Relaxed crystal structures

TiGe5 (P63/mmc), relaxed in r2SCAN:
{"group": "P6_3/mmc", "cell": {"a": 3.939, "c": 16.971}, "sites": [["Ti", "2c", "1/3", "2/3", 0.25], ["Ge", "2a", 0, 0, 0], ["Ge", "4f", "1/3", "2/3", 0.0884], ["Ge", "4f", "1/3", "2/3", 0.6731]]}

TiGe5 (Cmcm), relaxed in r2SCAN:
{"group": "Cmcm", "cell": {"a": 3.747, "b": 32.97, "c": 3.813}, "sites": [["Ti", "4c", 0.5, 0.1894, 0.25], ["Ge", "4c", 0, 0.0225, 0.25], ["Ge", "4c", 0.5, 0.068, 0.25], ["Ge", "4c", 0.5, 0.1138, 0.75], ["Ge", "4c", 0, 0.1637, 0.75], ["Ge", "4c", 0, 0.2509, 0.25]]}

TiGe5 (Pmma), relaxed in r2SCAN:
{"group": "Pmma", "cell": {"a": 3.858, "b": 3.894, "c": 15.167}, "sites": [["Ti", "2f", 0.75, 0.5, 0.0933], ["Ge", "2e", 0.25, 0, 0.0588], ["Ge", "2e", 0.75, 0, 0.2312], ["Ge", "2f", 0.25, 0.5, 0.2158], ["Ge", "2e", 0.25, 0, 0.3467], ["Ge", "2f", 0.25, 0.5, 0.4511]]}

TiGe5 (P21/m), relaxed in r2SCAN:
{"group": "P2_1/m", "cell": {"a": 6.847, "b": 3.911, "c": 54.878, "beta": 95.22}, "sites": [["Ti", "2e", 0.3214, 0.75, 0.0135], ["Ti", "2e", 0.8387, 0.75, 0.033], ["Ti", "2e", 0.2317, 0.25, 0.0585], ["Ti", "2e", 0.7538, 0.25, 0.0773], ["Ti", "2e", 0.3923, 0.75, 0.1056], ["Ti", "2e", 0.8814, 0.75, 0.1251], ["Ge", "2e", 0.0566, 0.25, 0.0149], ["Ge", "2e", 0.569, 0.25, 0.0302], ["Ge", "2e", 0.5016, 0.75, 0.0615], ["Ge", "2e", 1.0194, 0.75, 0.0773], ["Ge", "2e", 0.1246, 0.25, 0.1117], ["Ge", "2e", 0.6252, 0.25, 0.1193], ["Ge", "2e", 0.4934, 0.75, 0.1549], ["Ge", "2e", 0.0164, 0.25, 0.1601], ["Ge", "2e", 0.3646, 0.25, 0.1758], ["Ge", "2e", 0.8396, 0.75, 0.1757], ["Ge", "2e", 0.3882, 0.25, 0.2203], ["Ge", "2e", 0.8853, 0.75, 0.2207], ["Ge", "2e", 0.2306, 0.75, 0.2357], ["Ge", "2e", 0.7295, 0.25, 0.2363], ["Ge", "2e", 0.2609, 0.75, 0.2807], ["Ge", "2e", 0.7632, 0.25, 0.2811], ["Ge", "2e", 0.1065, 0.25, 0.2965], ["Ge", "2e", 0.6047, 0.75, 0.2963], ["Ge", "2e", 0.1385, 0.25, 0.3414], ["Ge", "2e", 0.6375, 0.75, 0.3412], ["Ge", "2e", -0.0188, 0.75, 0.3567], ["Ge", "2e", 0.4818, 0.25, 0.3569], ["Ge", "2e", 0.0139, 0.75, 0.4016], ["Ge", "2e", 0.5142, 0.25, 0.4017], ["Ge", "2e", 0.8577, 0.25, 0.4172], ["Ge", "2e", 0.3574, 0.75, 0.4172], ["Ge", "2e", 0.8903, 0.25, 0.4621], ["Ge", "2e", 0.39, 0.75, 0.4621], ["Ge", "2e", 0.7336, 0.75, 0.4775], ["Ge", "2e", 0.2338, 0.25, 0.4776]]}

TiGe5 (I4/mcm), relaxed in r2SCAN:
{"group": "I4/mcm", "cell": {"a": 6.688, "c": 9.973}, "sites": [["Ti", "4a", 0, 0, 0.25], ["Ge", "4c", 0, 0, 0], ["Ge", "16l", 0.3555, 0.8555, 0.153]]}

TiGe5 (Pmma), relaxed in r2SCAN:
{"group": "Pmma", "cell": {"a": 3.882, "b": 3.887, "c": 97.691}, "sites": [["Ti", "2f", 0.75, 0.5, 0.0121], ["Ti", "2e", 0.25, 0, 0.0354], ["Ti", "2e", 0.75, 0, 0.0595], ["Ti", "2f", 0.25, 0.5, 0.083], ["Ti", "2f", 0.75, 0.5, 0.1074], ["Ti", "2e", 0.25, 0, 0.1295], ["Ge", "2e", 0.25, 0, 0.0093], ["Ge", "2f", 0.75, 0.5, 0.0382], ["Ge", "2f", 0.25, 0.5, 0.0568], ["Ge", "2e", 0.75, 0, 0.0856], ["Ge", "2e", 0.25, 0, 0.104], ["Ge", "2f", 0.75, 0.5, 0.1334], ["Ge", "2f", 0.25, 0.5, 0.1504], ["Ge", "2e", 0.25, 0, 0.1657], ["Ge", "2e", 0.75, 0, 0.1806], ["Ge", "2f", 0.75, 0.5, 0.1955], ["Ge", "2f", 0.25, 0.5, 0.2104], ["Ge", "2e", 0.25, 0, 0.2253], ["Ge", "2e", 0.75, 0, 0.2402], ["Ge", "2f", 0.75, 0.5, 0.255], ["Ge", "2f", 0.25, 0.5, 0.2699], ["Ge", "2e", 0.25, 0, 0.2847], ["Ge", "2e", 0.75, 0, 0.2996], ["Ge", "2f", 0.75, 0.5, 0.3144], ["Ge", "2f", 0.25, 0.5, 0.3293], ["Ge", "2e", 0.25, 0, 0.3441], ["Ge", "2e", 0.75, 0, 0.359], ["Ge", "2f", 0.75, 0.5, 0.3738], ["Ge", "2f", 0.25, 0.5, 0.3887], ["Ge", "2e", 0.25, 0, 0.4035], ["Ge", "2e", 0.75, 0, 0.4184], ["Ge", "2f", 0.75, 0.5, 0.4332], ["Ge", "2f", 0.25, 0.5, 0.448], ["Ge", "2e", 0.25, 0, 0.4629], ["Ge", "2e", 0.75, 0, 0.4777], ["Ge", "2f", 0.75, 0.5, 0.4926]]}

TiGe5 (C2/m), relaxed in r2SCAN:
{"group": "C2/m", "cell": {"a": 115.584, "b": 3.907, "c": 6.563, "beta": 94.2}, "sites": [["Ti", "4i", 0.2564, 0, 0.3255], ["Ti", "4i", 0.2657, 0, 0.8385], ["Ti", "4i", 0.2781, 0.5, 0.2182], ["Ti", "4i", 0.2872, 0.5, 0.7319], ["Ti", "4i", 0.3018, 0, 0.3835], ["Ti", "4i", 0.3084, 0, 0.8862], ["Ge", "4i", 0.257, 0.5, 0.0567], ["Ge", "4i", 0.2647, 0.5, 0.5669], ["Ge", "4i", 0.28, 0, 0.4858], ["Ge", "4i", 0.2868, 0, 1.0025], ["Ge", "4i", 0.3021, 0.5, 0.1182], ["Ge", "4i", 0.3094, 0.5, 0.6271], ["Ge", "4i", 0.3246, 0, 0.2471], ["Ge", "4i", 0.3299, 0, 0.8565], ["Ge", "4i", 0.3372, 0.5, 0.3514], ["Ge", "4i", 0.34, 0.5, 0.7347], ["Ge", "4i", 0.3577, 0.5, 0.2561], ["Ge", "4i", 0.3597, 0.5, 0.8862], ["Ge", "4i", 0.3684, 0, 0.395], ["Ge", "4i", 0.3697, 0, 0.7699], ["Ge", "4i", 0.3885, 0, 0.2942], ["Ge", "4i", 0.3895, 0, 0.9223], ["Ge", "4i", 0.399, 0.5, 0.4337], ["Ge", "4i", 0.3997, 0.5, 0.8079], ["Ge", "4i", 0.419, 0.5, 0.3329], ["Ge", "4i", 0.4195, 0.5, -0.04], ["Ge", "4i", 0.4294, 0, 0.4725], ["Ge", "4i", 0.4297, 0, 0.8464], ["Ge", "4i", 0.4494, 0, 0.3717], ["Ge", "4i", 0.4496, 0, -0.0015], ["Ge", "4i", 0.4597, 0.5, 0.5114], ["Ge", "4i", 0.4599, 0.5, 0.8851], ["Ge", "4i", 0.4797, 0.5, 0.4107], ["Ge", "4i", 0.4798, 0.5, 0.0372], ["Ge", "4i", 0.49, 0, 0.5503], ["Ge", "4i", 0.49, 0, 0.924]]}

TiGe5 (P21/m), relaxed in r2SCAN:
{"group": "P2_1/m", "cell": {"a": 7.089, "b": 3.847, "c": 51.229, "beta": 88.31}, "sites": [["Ti", "2e", 0.1163, 0.75, 0.0403], ["Ti", "2e", 0.6166, 0.75, 0.0403], ["Ti", "2e", 0.1033, 0.25, 0.0989], ["Ti", "2e", 0.6041, 0.25, 0.0989], ["Ti", "2e", 0.3367, 0.75, 0.1798], ["Ti", "2e", 0.8365, 0.75, 0.1796], ["Ge", "2e", 0.125, 0.25, 0.0001], ["Ge", "2e", 0.6249, 0.25, 0], ["Ge", "2e", 0.3639, 0.25, 0.0528], ["Ge", "2e", 0.8637, 0.25, 0.0526], ["Ge", "2e", 0.3564, 0.75, 0.0868], ["Ge", "2e", 0.8563, 0.75, 0.0866], ["Ge", "2e", 0.0931, 0.75, 0.1397], ["Ge", "2e", 0.5966, 0.75, 0.1395], ["Ge", "2e", 0.3456, 0.25, 0.1395], ["Ge", "2e", 0.8454, 0.25, 0.1395], ["Ge", "2e", 0.0854, 0.25, 0.1914], ["Ge", "2e", 0.5792, 0.25, 0.1899], ["Ge", "2e", 0.3367, 0.75, 0.2316], ["Ge", "2e", 0.8449, 0.25, 0.2321], ["Ge", "2e", 0.1746, 0.25, 0.252], ["Ge", "2e", 0.6607, 0.75, 0.2498], ["Ge", "2e", 0.147, 0.25, 0.2996], ["Ge", "2e", 0.6522, 0.75, 0.2982], ["Ge", "2e", 0.9717, 0.75, 0.3158], ["Ge", "2e", 0.475, 0.25, 0.3148], ["Ge", "2e", 0.9614, 0.75, 0.3636], ["Ge", "2e", 0.4625, 0.25, 0.363], ["Ge", "2e", 0.7851, 0.25, 0.3798], ["Ge", "2e", 0.2863, 0.75, 0.3795], ["Ge", "2e", 0.7745, 0.25, 0.4277], ["Ge", "2e", 0.2753, 0.75, 0.4275], ["Ge", "2e", 0.5986, 0.75, 0.444], ["Ge", "2e", 0.0989, 0.25, 0.4438], ["Ge", "2e", 0.5881, 0.75, 0.4919], ["Ge", "2e", 0.0881, 0.25, 0.4918]]}

TiGe5 (P21/m), relaxed in r2SCAN:
{"group": "P2_1/m", "cell": {"a": 6.848, "b": 3.913, "c": 36.399, "beta": 92.2}, "sites": [["Ti", "2e", 0.1868, 0.25, 0.4531], ["Ti", "2e", 0.2095, 0.25, 0.5902], ["Ti", "2e", 0.6846, 0.25, 0.4803], ["Ti", "2e", 0.7132, 0.25, 0.6174], ["Ge", "2e", 0.0186, 0.25, 0.3888], ["Ge", "2e", 0.0425, 0.25, 0.7842], ["Ge", "2e", 0.0534, 0.25, 0.8518], ["Ge", "2e", 0.0499, 0.25, 0.5237], ["Ge", "2e", 0.0931, 0.25, 0.0567], ["Ge", "2e", 0.1058, 0.25, 0.124], ["Ge", "2e", 0.1397, 0.25, 0.3256], ["Ge", "2e", 0.3282, 0.25, 0.6619], ["Ge", "2e", 0.3914, 0.25, 0.8752], ["Ge", "2e", 0.4055, 0.25, 0.9427], ["Ge", "2e", 0.442, 0.25, 0.1473], ["Ge", "2e", 0.4562, 0.25, 0.2146], ["Ge", "2e", 0.5268, 0.25, 0.4055], ["Ge", "2e", 0.5518, 0.25, 0.5466], ["Ge", "2e", 0.6661, 0.25, 0.693], ["Ge", "2e", 0.7031, 0.25, 0.7611], ["Ge", "2e", 0.7424, 0.25, 0.9662], ["Ge", "2e", 0.7559, 0.25, 0.0336], ["Ge", "2e", 0.7908, 0.25, 0.238], ["Ge", "2e", 0.7927, 0.25, 0.3047]]}
